Relaxed structures from a DFT study of the Ta adatom on Si-terminated C40 TaSi2(10-10)

They can include metastable forms and reference structures, such as a clean host or a free molecule. Learned potentials proposed many of the starting structures, and made any amorphous part.

A slab (Si90Ta37), relaxed in r2SCAN with the first 54 atoms held:
127
Lattice="14.3298 0 0 4.7766 13.1139 0 0 0 24" pbc="T T F"
Si 2.388 1.093 6.5
Si 7.165 1.093 6.5
Si 11.941 1.093 6.5
Si 7.165 7.65 6.5
Si 11.941 7.65 6.5
Si 16.718 7.65 6.5
Si 1.253 3.278 7.155
Si 6.03 3.278 7.155
Si 10.806 3.278 7.155
Si 3.523 5.464 7.155
Si 8.3 5.464 7.155
Si 13.076 5.464 7.155
Si 6.03 9.835 7.155
Si 10.806 9.835 7.155
Si 15.583 9.835 7.155
Si 8.3 12.021 7.155
Si 13.076 12.021 7.155
Si 17.853 12.021 7.155
Ta 4.777 1.093 7.811
Ta 9.553 1.093 7.811
Ta 14.33 1.093 7.811
Ta 4.777 7.65 7.811
Ta 9.553 7.65 7.811
Ta 14.33 7.65 7.811
Si 3.523 3.278 8.466
Si 8.3 3.278 8.466
Si 13.076 3.278 8.466
Si 6.03 5.464 8.466
Si 10.806 5.464 8.466
Si 15.583 5.464 8.466
Si 8.3 9.835 8.466
Si 13.076 9.835 8.466
Si 17.853 9.835 8.466
Si 6.03 12.021 8.466
Si 10.806 12.021 8.466
Si 15.583 12.021 8.466
Si 2.388 1.093 9.121
Si 7.165 1.093 9.121
Si 11.941 1.093 9.121
Si 7.165 7.65 9.121
Si 11.941 7.65 9.121
Si 16.718 7.65 9.121
Ta 1.194 3.278 9.879
Ta 5.971 3.278 9.879
Ta 10.747 3.278 9.879
Ta 3.583 5.464 9.879
Ta 8.359 5.464 9.879
Ta 13.136 5.464 9.879
Ta 5.971 9.835 9.879
Ta 10.747 9.835 9.879
Ta 15.524 9.835 9.879
Ta 8.359 12.021 9.879
Ta 13.136 12.021 9.879
Ta 17.912 12.021 9.879
Si 9.554 1.094 10.549
Si 4.78 7.65 10.549
Si 9.554 7.652 10.544
Si 4.769 1.088 10.594
Si 14.348 1.09 10.582
Si 14.324 7.662 10.552
Si 3.627 3.28 11.318
Si 8.411 3.285 11.309
Si 13.175 3.276 11.286
Si 5.915 5.445 11.314
Si 10.688 5.454 11.302
Si 15.465 5.481 11.297
Si 3.642 9.828 11.303
Si 8.41 9.84 11.292
Si 13.197 9.846 11.305
Si 5.934 12.008 11.328
Si 10.71 12.001 11.302
Si 15.478 12.002 11.307
Ta 7.162 1.095 11.948
Ta 7.149 7.662 11.944
Ta 11.936 7.66 11.941
Ta 16.709 7.66 11.942
Ta 11.92 1.083 11.96
Ta 2.386 1.08 12.069
Si 15.431 3.327 12.588
Si 3.632 5.477 12.602
Si 8.393 5.465 12.596
Si 13.2 5.5 12.578
Si 8.468 12 12.634
Si 13.225 12.035 12.585
Si 17.974 11.98 12.6
Si 10.64 3.271 12.698
Si 10.684 9.806 12.707
Si 15.478 9.832 12.73
Si 5.917 3.254 12.76
Si 5.912 9.839 12.772
Si 14.213 0.988 13.125
Si 9.547 1.092 13.139
Si 4.76 7.644 13.122
Si 9.533 7.631 13.106
Si 14.322 7.655 13.148
Si 4.818 1.083 13.189
Ta 3.521 3.308 13.998
Ta 8.338 3.254 14
Ta 13.025 3.361 13.965
Ta 5.991 5.502 13.981
Ta 10.76 5.525 13.965
Ta 8.325 9.752 13.976
Ta 13.115 9.83 13.983
Ta 17.866 9.787 14.006
Ta 10.862 12.018 13.971
Ta 6.08 12.097 14.019
Ta 15.585 12.084 13.982
Ta 15.537 5.431 14.066
Si 7.182 1.089 14.709
Si 7.086 7.665 14.718
Si 16.611 7.668 14.726
Si 11.803 7.759 14.687
Si 12.059 1.122 14.815
Si 2.91 0.868 14.902
Ta 0.92 2.264 14.965
Si 18.029 12.077 15.202
Si 3.657 5.54 15.311
Si 8.408 5.512 15.293
Si 13.242 12.058 15.308
Si 13.066 5.672 15.41
Si 8.592 11.796 15.428
Si 9.626 1.076 15.597
Si 4.749 7.681 15.605
Si 9.503 7.671 15.602
Si 14.266 7.81 15.613
Si 5.072 0.668 15.924
Si 14.496 4.182 16.327

A slab (Si90Ta37), relaxed in r2SCAN with the first 54 atoms held:
127
Lattice="14.3298 0 0 4.7766 13.1139 0 0 0 24" pbc="T T F"
Si 2.388 1.093 6.5
Si 7.165 1.093 6.5
Si 11.941 1.093 6.5
Si 7.165 7.65 6.5
Si 11.941 7.65 6.5
Si 16.718 7.65 6.5
Si 1.253 3.278 7.155
Si 6.03 3.278 7.155
Si 10.806 3.278 7.155
Si 3.523 5.464 7.155
Si 8.3 5.464 7.155
Si 13.076 5.464 7.155
Si 6.03 9.835 7.155
Si 10.806 9.835 7.155
Si 15.583 9.835 7.155
Si 8.3 12.021 7.155
Si 13.076 12.021 7.155
Si 17.853 12.021 7.155
Ta 4.777 1.093 7.811
Ta 9.553 1.093 7.811
Ta 14.33 1.093 7.811
Ta 4.777 7.65 7.811
Ta 9.553 7.65 7.811
Ta 14.33 7.65 7.811
Si 3.523 3.278 8.466
Si 8.3 3.278 8.466
Si 13.076 3.278 8.466
Si 6.03 5.464 8.466
Si 10.806 5.464 8.466
Si 15.583 5.464 8.466
Si 8.3 9.835 8.466
Si 13.076 9.835 8.466
Si 17.853 9.835 8.466
Si 6.03 12.021 8.466
Si 10.806 12.021 8.466
Si 15.583 12.021 8.466
Si 2.388 1.093 9.121
Si 7.165 1.093 9.121
Si 11.941 1.093 9.121
Si 7.165 7.65 9.121
Si 11.941 7.65 9.121
Si 16.718 7.65 9.121
Ta 1.194 3.278 9.879
Ta 5.971 3.278 9.879
Ta 10.747 3.278 9.879
Ta 3.583 5.464 9.879
Ta 8.359 5.464 9.879
Ta 13.136 5.464 9.879
Ta 5.971 9.835 9.879
Ta 10.747 9.835 9.879
Ta 15.524 9.835 9.879
Ta 8.359 12.021 9.879
Ta 13.136 12.021 9.879
Ta 17.912 12.021 9.879
Si 14.328 7.654 10.549
Si 4.777 1.094 10.551
Si 9.564 1.093 10.551
Si 14.338 1.091 10.605
Si 4.776 7.651 10.565
Si 9.555 7.65 10.562
Si 3.633 3.287 11.294
Si 8.417 3.285 11.313
Si 13.194 3.278 11.308
Si 5.916 5.444 11.325
Si 10.695 5.443 11.32
Si 15.47 5.456 11.274
Si 3.638 9.848 11.314
Si 8.411 9.838 11.318
Si 13.185 9.848 11.309
Si 5.926 12.009 11.327
Si 10.699 11.999 11.316
Si 15.48 12.006 11.31
Ta 7.157 1.096 11.948
Ta 16.716 7.673 11.925
Ta 2.382 1.108 11.965
Ta 11.932 1.082 11.963
Ta 7.156 7.646 11.968
Ta 11.924 7.653 11.966
Si 3.624 5.459 12.613
Si 8.427 5.467 12.614
Si 13.21 5.491 12.595
Si 8.419 12.028 12.604
Si 13.2 12.034 12.593
Si 18.003 12.041 12.616
Si 5.934 3.263 12.737
Si 10.69 3.264 12.73
Si 15.454 3.255 12.738
Si 10.684 9.823 12.747
Si 15.478 9.839 12.721
Si 5.91 9.807 12.759
Si 4.767 1.084 13.13
Si 9.545 1.093 13.123
Si 4.75 7.623 13.149
Si 14.309 7.705 13.112
Si 9.538 7.637 13.156
Si 14.312 1.109 13.285
Ta 15.544 5.563 13.902
Ta 3.556 3.238 13.991
Ta 8.345 3.248 14.004
Ta 13.104 3.318 14.024
Ta 5.966 5.486 14.014
Ta 10.812 5.505 14.003
Ta 8.321 9.807 14.014
Ta 13.098 9.828 14
Ta 17.87 9.804 13.986
Ta 6.029 12.052 14.004
Ta 10.789 12.073 13.983
Ta 15.564 12.077 13.972
Si 7.111 1.137 14.737
Si 7.095 7.665 14.732
Si 11.886 7.693 14.738
Si 16.673 7.685 14.718
Si 12.067 1.062 14.795
Si 2.131 1.216 14.754
Si 18.007 12.053 15.204
Si 8.409 5.498 15.307
Si 8.415 12.074 15.287
Si 13.199 12.076 15.294
Si 3.462 5.386 15.491
Si 13.4 5.575 15.528
Si 4.755 1.097 15.587
Si 9.613 1.079 15.566
Si 4.721 7.551 15.642
Si 9.538 7.646 15.642
Si 14.369 7.809 15.583
Ta 15.533 3.612 15.672
Si 13.216 3.587 16.724

A slab (Si90Ta37), relaxed in r2SCAN with the first 54 atoms held:
127
Lattice="14.3298 0 0 4.7766 13.1139 0 0 0 24" pbc="T T F"
Si 2.388 1.093 6.5
Si 7.165 1.093 6.5
Si 11.941 1.093 6.5
Si 7.165 7.65 6.5
Si 11.941 7.65 6.5
Si 16.718 7.65 6.5
Si 1.253 3.278 7.155
Si 6.03 3.278 7.155
Si 10.806 3.278 7.155
Si 3.523 5.464 7.155
Si 8.3 5.464 7.155
Si 13.076 5.464 7.155
Si 6.03 9.835 7.155
Si 10.806 9.835 7.155
Si 15.583 9.835 7.155
Si 8.3 12.021 7.155
Si 13.076 12.021 7.155
Si 17.853 12.021 7.155
Ta 4.777 1.093 7.811
Ta 9.553 1.093 7.811
Ta 14.33 1.093 7.811
Ta 4.777 7.65 7.811
Ta 9.553 7.65 7.811
Ta 14.33 7.65 7.811
Si 3.523 3.278 8.466
Si 8.3 3.278 8.466
Si 13.076 3.278 8.466
Si 6.03 5.464 8.466
Si 10.806 5.464 8.466
Si 15.583 5.464 8.466
Si 8.3 9.835 8.466
Si 13.076 9.835 8.466
Si 17.853 9.835 8.466
Si 6.03 12.021 8.466
Si 10.806 12.021 8.466
Si 15.583 12.021 8.466
Si 2.388 1.093 9.121
Si 7.165 1.093 9.121
Si 11.941 1.093 9.121
Si 7.165 7.65 9.121
Si 11.941 7.65 9.121
Si 16.718 7.65 9.121
Ta 1.194 3.278 9.879
Ta 5.971 3.278 9.879
Ta 10.747 3.278 9.879
Ta 3.583 5.464 9.879
Ta 8.359 5.464 9.879
Ta 13.136 5.464 9.879
Ta 5.971 9.835 9.879
Ta 10.747 9.835 9.879
Ta 15.524 9.835 9.879
Ta 8.359 12.021 9.879
Ta 13.136 12.021 9.879
Ta 17.912 12.021 9.879
Si 4.783 1.095 10.554
Si 9.558 1.095 10.556
Si 14.332 1.093 10.551
Si 4.783 7.648 10.562
Si 9.563 7.649 10.554
Si 14.328 7.657 10.561
Si 3.635 3.286 11.311
Si 8.412 3.288 11.312
Si 13.184 3.281 11.299
Si 5.923 5.444 11.326
Si 10.701 5.443 11.321
Si 15.47 5.465 11.257
Si 3.635 9.835 11.306
Si 8.419 9.841 11.314
Si 13.192 9.838 11.307
Si 5.922 12.001 11.31
Si 10.699 12.003 11.316
Si 15.477 12.003 11.312
Ta 2.379 1.087 11.944
Ta 7.159 7.649 11.941
Ta 7.15 1.101 11.954
Ta 11.932 1.096 11.961
Ta 11.931 7.646 11.965
Ta 16.708 7.657 11.982
Si 3.657 5.467 12.606
Si 8.428 5.473 12.603
Si 13.208 5.462 12.606
Si 8.429 12.028 12.598
Si 13.202 12.034 12.595
Si 17.981 12.026 12.591
Si 15.461 3.243 12.696
Si 10.694 3.261 12.743
Si 5.924 9.82 12.74
Si 15.478 9.834 12.731
Si 5.914 3.278 12.75
Si 10.695 9.822 12.759
Si 4.753 1.106 13.139
Si 9.536 1.094 13.146
Si 14.316 1.084 13.13
Si 9.538 7.646 13.138
Si 4.771 7.653 13.15
Si 14.32 7.661 13.12
Ta 15.577 5.48 13.934
Ta 3.547 3.28 14.006
Ta 8.33 3.265 14.003
Ta 13.113 3.258 13.995
Ta 5.981 5.514 14.033
Ta 10.805 5.488 13.991
Ta 8.326 9.82 14.005
Ta 13.126 9.817 14.028
Ta 17.894 9.829 13.999
Ta 6.014 12.07 13.987
Ta 10.779 12.084 13.984
Ta 15.567 12.064 13.98
Si 2.356 1.127 14.703
Si 7.113 1.139 14.716
Si 11.887 1.132 14.733
Si 11.882 7.649 14.741
Si 7.109 7.696 14.702
Si 16.693 7.704 14.794
Si 8.419 5.519 15.295
Si 8.42 12.066 15.306
Si 13.181 12.098 15.287
Si 17.963 12.067 15.299
Si 13.254 5.489 15.473
Si 4.772 1.091 15.638
Si 9.552 1.099 15.644
Si 14.34 1.088 15.61
Si 3.622 5.457 15.614
Si 4.798 7.66 15.63
Si 9.549 7.662 15.624
Si 14.199 8.107 15.663
Ta 15.554 6.155 16.428

A slab (Si90Ta37), relaxed in r2SCAN with the first 54 atoms held:
127
Lattice="14.3298 0 0 4.7766 13.1139 0 0 0 24" pbc="T T F"
Si 2.388 1.093 6.5
Si 7.165 1.093 6.5
Si 11.941 1.093 6.5
Si 7.165 7.65 6.5
Si 11.941 7.65 6.5
Si 16.718 7.65 6.5
Si 1.253 3.278 7.155
Si 6.03 3.278 7.155
Si 10.806 3.278 7.155
Si 3.523 5.464 7.155
Si 8.3 5.464 7.155
Si 13.076 5.464 7.155
Si 6.03 9.835 7.155
Si 10.806 9.835 7.155
Si 15.583 9.835 7.155
Si 8.3 12.021 7.155
Si 13.076 12.021 7.155
Si 17.853 12.021 7.155
Ta 4.777 1.093 7.811
Ta 9.553 1.093 7.811
Ta 14.33 1.093 7.811
Ta 4.777 7.65 7.811
Ta 9.553 7.65 7.811
Ta 14.33 7.65 7.811
Si 3.523 3.278 8.466
Si 8.3 3.278 8.466
Si 13.076 3.278 8.466
Si 6.03 5.464 8.466
Si 10.806 5.464 8.466
Si 15.583 5.464 8.466
Si 8.3 9.835 8.466
Si 13.076 9.835 8.466
Si 17.853 9.835 8.466
Si 6.03 12.021 8.466
Si 10.806 12.021 8.466
Si 15.583 12.021 8.466
Si 2.388 1.093 9.121
Si 7.165 1.093 9.121
Si 11.941 1.093 9.121
Si 7.165 7.65 9.121
Si 11.941 7.65 9.121
Si 16.718 7.65 9.121
Ta 1.194 3.278 9.879
Ta 5.971 3.278 9.879
Ta 10.747 3.278 9.879
Ta 3.583 5.464 9.879
Ta 8.359 5.464 9.879
Ta 13.136 5.464 9.879
Ta 5.971 9.835 9.879
Ta 10.747 9.835 9.879
Ta 15.524 9.835 9.879
Ta 8.359 12.021 9.879
Ta 13.136 12.021 9.879
Ta 17.912 12.021 9.879
Si 9.561 7.651 10.549
Si 4.773 1.099 10.613
Si 9.554 1.096 10.554
Si 14.339 1.089 10.567
Si 4.782 7.649 10.551
Si 14.333 7.655 10.554
Si 3.633 3.28 11.311
Si 8.406 3.284 11.31
Si 13.187 3.275 11.292
Si 5.925 5.445 11.305
Si 10.702 5.45 11.307
Si 15.471 5.452 11.308
Si 3.635 9.837 11.298
Si 8.416 9.843 11.309
Si 13.188 9.846 11.31
Si 5.924 12.012 11.314
Si 10.695 12.011 11.325
Si 15.474 12.004 11.308
Ta 7.156 1.1 11.924
Ta 7.166 7.647 11.936
Ta 2.376 1.099 11.969
Ta 11.927 1.085 11.964
Ta 16.713 7.646 11.969
Ta 11.939 7.652 11.953
Si 3.662 5.463 12.597
Si 8.446 5.467 12.591
Si 13.216 5.485 12.604
Si 8.445 12.04 12.608
Si 13.192 12.035 12.595
Si 17.975 12.028 12.596
Si 10.655 3.272 12.716
Si 15.435 3.266 12.718
Si 5.924 9.821 12.706
Si 10.699 9.817 12.745
Si 15.472 9.823 12.723
Si 5.891 3.235 12.768
Si 9.516 1.093 13.137
Si 9.552 7.643 13.122
Si 4.784 7.662 13.138
Si 14.317 7.662 13.141
Si 14.324 1.083 13.187
Si 4.739 1.117 13.326
Ta 8.3 3.258 14.005
Ta 13.033 3.266 13.973
Ta 6.048 5.504 13.954
Ta 10.79 5.522 13.99
Ta 15.624 5.519 14.023
Ta 8.323 9.8 13.975
Ta 13.108 9.817 14.002
Ta 17.896 9.833 13.971
Ta 5.982 12.031 13.989
Ta 10.799 12.056 14.001
Ta 15.542 12.056 13.965
Ta 3.475 3.345 14.072
Si 7.012 1.156 14.679
Si 7.138 7.674 14.698
Si 11.889 7.69 14.702
Si 16.658 7.751 14.742
Si 2.486 1.051 14.758
Si 11.87 1.088 14.758
Si 8.443 12.04 15.208
Si 8.429 5.519 15.303
Si 13.181 12.078 15.281
Si 13.251 5.437 15.373
Si 3.846 5.809 15.362
Si 17.879 11.942 15.387
Ta 15.252 3.101 15.526
Si 9.522 1.093 15.599
Si 14.328 7.614 15.636
Si 9.542 7.662 15.614
Si 4.869 7.946 15.624
Si 14.367 0.734 15.735
Si 2.523 4.535 16.589

A slab (Si90Ta37), relaxed in r2SCAN with the first 54 atoms held:
127
Lattice="14.3298 0 0 4.7766 13.1139 0 0 0 24" pbc="T T F"
Si 2.388 1.093 6.5
Si 7.165 1.093 6.5
Si 11.941 1.093 6.5
Si 7.165 7.65 6.5
Si 11.941 7.65 6.5
Si 16.718 7.65 6.5
Si 1.253 3.278 7.155
Si 6.03 3.278 7.155
Si 10.806 3.278 7.155
Si 3.523 5.464 7.155
Si 8.3 5.464 7.155
Si 13.076 5.464 7.155
Si 6.03 9.835 7.155
Si 10.806 9.835 7.155
Si 15.583 9.835 7.155
Si 8.3 12.021 7.155
Si 13.076 12.021 7.155
Si 17.853 12.021 7.155
Ta 4.777 1.093 7.811
Ta 9.553 1.093 7.811
Ta 14.33 1.093 7.811
Ta 4.777 7.65 7.811
Ta 9.553 7.65 7.811
Ta 14.33 7.65 7.811
Si 3.523 3.278 8.466
Si 8.3 3.278 8.466
Si 13.076 3.278 8.466
Si 6.03 5.464 8.466
Si 10.806 5.464 8.466
Si 15.583 5.464 8.466
Si 8.3 9.835 8.466
Si 13.076 9.835 8.466
Si 17.853 9.835 8.466
Si 6.03 12.021 8.466
Si 10.806 12.021 8.466
Si 15.583 12.021 8.466
Si 2.388 1.093 9.121
Si 7.165 1.093 9.121
Si 11.941 1.093 9.121
Si 7.165 7.65 9.121
Si 11.941 7.65 9.121
Si 16.718 7.65 9.121
Ta 1.194 3.278 9.879
Ta 5.971 3.278 9.879
Ta 10.747 3.278 9.879
Ta 3.583 5.464 9.879
Ta 8.359 5.464 9.879
Ta 13.136 5.464 9.879
Ta 5.971 9.835 9.879
Ta 10.747 9.835 9.879
Ta 15.524 9.835 9.879
Ta 8.359 12.021 9.879
Ta 13.136 12.021 9.879
Ta 17.912 12.021 9.879
Si 4.772 7.659 10.544
Si 9.553 7.653 10.542
Si 14.327 7.658 10.549
Si 4.784 1.085 10.589
Si 9.569 1.086 10.551
Si 14.342 1.086 10.565
Si 3.65 3.282 11.294
Si 8.435 3.272 11.299
Si 13.193 3.276 11.316
Si 10.701 5.444 11.307
Si 5.923 5.474 11.274
Si 15.471 5.466 11.302
Si 3.634 9.841 11.303
Si 8.407 9.835 11.309
Si 13.186 9.848 11.313
Si 5.921 11.985 11.335
Si 10.681 12.002 11.349
Si 15.469 12.005 11.313
Ta 2.394 1.087 11.929
Ta 7.154 1.097 11.944
Ta 7.166 7.628 11.935
Ta 11.94 7.65 11.927
Ta 16.7 7.668 11.946
Ta 11.937 1.085 11.953
Si 5.921 3.3 12.588
Si 15.496 3.274 12.628
Si 8.421 5.445 12.601
Si 3.648 5.511 12.569
Si 13.198 5.466 12.608
Si 13.182 12.034 12.617
Si 17.965 12.03 12.614
Si 10.723 3.263 12.746
Si 5.931 9.771 12.71
Si 10.696 9.807 12.743
Si 15.467 9.843 12.747
Si 8.389 12.021 12.72
Si 9.549 1.12 13.121
Si 14.391 1.087 13.147
Si 4.758 7.642 13.127
Si 9.551 7.605 13.101
Si 14.306 7.653 13.123
Si 4.805 1.161 13.26
Ta 8.301 3.262 14.028
Ta 6.023 5.472 13.97
Ta 10.78 5.508 13.977
Ta 15.551 5.488 14.005
Ta 8.331 9.698 13.974
Ta 13.1 9.808 14.006
Ta 17.885 9.791 13.981
Ta 10.744 12.037 14.025
Ta 15.543 12.111 13.993
Ta 13.202 3.267 14.062
Ta 3.619 3.462 14.065
Ta 5.923 11.946 14.051
Ta 2.651 0.927 14.721
Si 7.112 1.062 14.696
Si 7.094 7.64 14.74
Si 11.861 7.695 14.684
Si 16.586 7.732 14.721
Si 11.938 1.147 14.758
Si 1.27 3.1 15.199
Si 5.89 3.107 15.18
Si 8.464 5.547 15.319
Si 13.111 5.574 15.325
Si 3.627 5.741 15.314
Si 13.196 12.029 15.322
Si 17.874 11.993 15.316
Si 8.343 11.761 15.373
Si 14.457 0.92 15.617
Si 9.53 1.079 15.614
Si 9.544 7.683 15.596
Si 14.279 7.688 15.618
Si 4.772 7.817 15.608

A slab (Si90Ta37), relaxed in r2SCAN with the first 54 atoms held:
127
Lattice="14.3298 0 0 4.7766 13.1139 0 0 0 24" pbc="T T F"
Si 2.388 1.093 6.5
Si 7.165 1.093 6.5
Si 11.941 1.093 6.5
Si 7.165 7.65 6.5
Si 11.941 7.65 6.5
Si 16.718 7.65 6.5
Si 1.253 3.278 7.155
Si 6.03 3.278 7.155
Si 10.806 3.278 7.155
Si 3.523 5.464 7.155
Si 8.3 5.464 7.155
Si 13.076 5.464 7.155
Si 6.03 9.835 7.155
Si 10.806 9.835 7.155
Si 15.583 9.835 7.155
Si 8.3 12.021 7.155
Si 13.076 12.021 7.155
Si 17.853 12.021 7.155
Ta 4.777 1.093 7.811
Ta 9.553 1.093 7.811
Ta 14.33 1.093 7.811
Ta 4.777 7.65 7.811
Ta 9.553 7.65 7.811
Ta 14.33 7.65 7.811
Si 3.523 3.278 8.466
Si 8.3 3.278 8.466
Si 13.076 3.278 8.466
Si 6.03 5.464 8.466
Si 10.806 5.464 8.466
Si 15.583 5.464 8.466
Si 8.3 9.835 8.466
Si 13.076 9.835 8.466
Si 17.853 9.835 8.466
Si 6.03 12.021 8.466
Si 10.806 12.021 8.466
Si 15.583 12.021 8.466
Si 2.388 1.093 9.121
Si 7.165 1.093 9.121
Si 11.941 1.093 9.121
Si 7.165 7.65 9.121
Si 11.941 7.65 9.121
Si 16.718 7.65 9.121
Ta 1.194 3.278 9.879
Ta 5.971 3.278 9.879
Ta 10.747 3.278 9.879
Ta 3.583 5.464 9.879
Ta 8.359 5.464 9.879
Ta 13.136 5.464 9.879
Ta 5.971 9.835 9.879
Ta 10.747 9.835 9.879
Ta 15.524 9.835 9.879
Ta 8.359 12.021 9.879
Ta 13.136 12.021 9.879
Ta 17.912 12.021 9.879
Si 9.556 7.652 10.546
Si 14.323 7.664 10.547
Si 4.769 1.09 10.594
Si 9.557 1.093 10.56
Si 14.339 1.09 10.593
Si 4.786 7.649 10.555
Si 3.632 3.28 11.298
Si 8.41 3.282 11.31
Si 13.167 3.269 11.269
Si 5.926 5.446 11.309
Si 10.689 5.453 11.303
Si 15.47 5.487 11.27
Si 3.64 9.831 11.293
Si 8.41 9.839 11.297
Si 13.187 9.844 11.304
Si 5.933 12.01 11.344
Si 10.702 12 11.308
Si 15.479 12 11.306
Ta 7.153 7.659 11.948
Ta 11.934 7.656 11.937
Ta 7.165 1.089 11.961
Ta 11.93 1.075 11.993
Ta 16.706 7.648 11.961
Ta 2.387 1.102 12.086
Si 15.436 3.35 12.568
Si 3.649 5.479 12.58
Si 8.41 5.468 12.598
Si 13.202 5.493 12.564
Si 8.452 12.002 12.64
Si 13.222 12.025 12.594
Si 17.973 11.982 12.632
Si 10.642 3.267 12.7
Si 10.684 9.804 12.719
Si 15.458 9.821 12.728
Si 5.921 3.255 12.758
Si 5.907 9.844 12.768
Si 14.25 1.01 13.115
Si 4.775 7.633 13.133
Si 9.543 7.63 13.121
Si 14.309 7.642 13.139
Si 4.823 1.09 13.193
Si 9.55 1.085 13.161
Ta 13.016 3.325 13.926
Ta 3.511 3.329 13.977
Ta 8.331 3.258 14.002
Ta 6.006 5.493 13.981
Ta 10.778 5.513 13.972
Ta 15.577 5.475 13.976
Ta 17.86 9.748 13.971
Ta 8.327 9.755 13.985
Ta 13.098 9.814 13.992
Ta 10.847 12.021 13.981
Ta 15.565 12.062 13.976
Ta 6.024 12.108 14.075
Si 7.188 1.09 14.725
Si 7.101 7.656 14.729
Si 11.883 7.686 14.699
Si 16.646 7.654 14.732
Si 2.903 0.902 14.855
Si 12.076 1.066 14.867
Ta 0.924 2.306 14.969
Si 3.654 5.541 15.313
Si 8.418 5.508 15.301
Si 13.184 5.502 15.301
Si 13.238 12.044 15.312
Si 8.56 11.814 15.446
Si 17.899 11.802 15.424
Si 9.644 1.048 15.621
Si 14.319 7.622 15.634
Si 4.765 7.667 15.633
Si 9.539 7.657 15.606
Si 5.047 0.691 15.914
Si 14.28 0.406 16.273

A slab (Si90Ta37), relaxed in r2SCAN with the first 54 atoms held:
127
Lattice="14.3298 0 0 4.7766 13.1139 0 0 0 24" pbc="T T F"
Si 2.388 1.093 6.5
Si 7.165 1.093 6.5
Si 11.941 1.093 6.5
Si 7.165 7.65 6.5
Si 11.941 7.65 6.5
Si 16.718 7.65 6.5
Si 1.253 3.278 7.155
Si 6.03 3.278 7.155
Si 10.806 3.278 7.155
Si 3.523 5.464 7.155
Si 8.3 5.464 7.155
Si 13.076 5.464 7.155
Si 6.03 9.835 7.155
Si 10.806 9.835 7.155
Si 15.583 9.835 7.155
Si 8.3 12.021 7.155
Si 13.076 12.021 7.155
Si 17.853 12.021 7.155
Ta 4.777 1.093 7.811
Ta 9.553 1.093 7.811
Ta 14.33 1.093 7.811
Ta 4.777 7.65 7.811
Ta 9.553 7.65 7.811
Ta 14.33 7.65 7.811
Si 3.523 3.278 8.466
Si 8.3 3.278 8.466
Si 13.076 3.278 8.466
Si 6.03 5.464 8.466
Si 10.806 5.464 8.466
Si 15.583 5.464 8.466
Si 8.3 9.835 8.466
Si 13.076 9.835 8.466
Si 17.853 9.835 8.466
Si 6.03 12.021 8.466
Si 10.806 12.021 8.466
Si 15.583 12.021 8.466
Si 2.388 1.093 9.121
Si 7.165 1.093 9.121
Si 11.941 1.093 9.121
Si 7.165 7.65 9.121
Si 11.941 7.65 9.121
Si 16.718 7.65 9.121
Ta 1.194 3.278 9.879
Ta 5.971 3.278 9.879
Ta 10.747 3.278 9.879
Ta 3.583 5.464 9.879
Ta 8.359 5.464 9.879
Ta 13.136 5.464 9.879
Ta 5.971 9.835 9.879
Ta 10.747 9.835 9.879
Ta 15.524 9.835 9.879
Ta 8.359 12.021 9.879
Ta 13.136 12.021 9.879
Ta 17.912 12.021 9.879
Si 9.557 1.095 10.548
Si 14.34 1.089 10.543
Si 4.782 1.092 10.603
Si 4.78 7.65 10.561
Si 9.554 7.651 10.556
Si 14.328 7.655 10.55
Si 3.64 3.28 11.279
Si 8.416 3.286 11.315
Si 13.191 3.286 11.308
Si 5.912 5.443 11.325
Si 10.693 5.439 11.323
Si 15.465 5.458 11.286
Si 3.643 9.847 11.316
Si 8.405 9.838 11.316
Si 13.185 9.845 11.311
Si 5.928 12.004 11.318
Si 10.698 12.004 11.33
Si 15.476 12.004 11.308
Ta 2.389 1.095 11.945
Ta 7.168 1.096 11.917
Ta 11.928 1.092 11.947
Ta 7.153 7.645 11.949
Ta 16.711 7.669 11.949
Ta 11.926 7.647 11.953
Si 3.627 5.471 12.594
Si 8.414 5.46 12.613
Si 13.201 5.467 12.614
Si 8.442 12.034 12.621
Si 13.199 12.034 12.598
Si 17.978 12.036 12.608
Si 5.919 3.238 12.749
Si 15.471 3.266 12.7
Si 15.475 9.835 12.734
Si 10.697 3.264 12.754
Si 5.917 9.825 12.752
Si 10.684 9.806 12.753
Si 9.528 1.092 13.123
Si 14.323 1.094 13.087
Si 9.532 7.629 13.131
Si 14.305 7.682 13.117
Si 4.756 7.648 13.15
Si 4.761 1.087 13.311
Ta 15.543 5.537 13.947
Ta 8.315 3.239 14.008
Ta 13.161 3.242 14.023
Ta 3.529 3.296 13.991
Ta 5.956 5.488 14.006
Ta 10.796 5.51 14.007
Ta 8.303 9.784 13.996
Ta 13.099 9.819 14.005
Ta 17.889 9.833 14.006
Ta 10.804 12.043 14.01
Ta 5.996 12.093 13.99
Ta 15.573 12.073 13.978
Si 11.878 1.136 14.742
Si 7.007 1.153 14.678
Si 7.095 7.649 14.725
Si 11.871 7.696 14.711
Si 16.647 7.706 14.73
Si 2.478 1.097 14.759
Si 8.449 12.043 15.209
Si 8.405 5.489 15.306
Si 13.195 12.082 15.284
Si 17.948 12.08 15.329
Si 13.253 5.476 15.372
Si 14.371 1.121 15.546
Si 3.525 5.547 15.467
Si 9.525 1.115 15.582
Si 9.521 7.643 15.618
Si 4.769 7.684 15.631
Si 14.318 7.663 15.597
Ta 1.401 3.425 15.728
Si 3.606 3.679 16.844
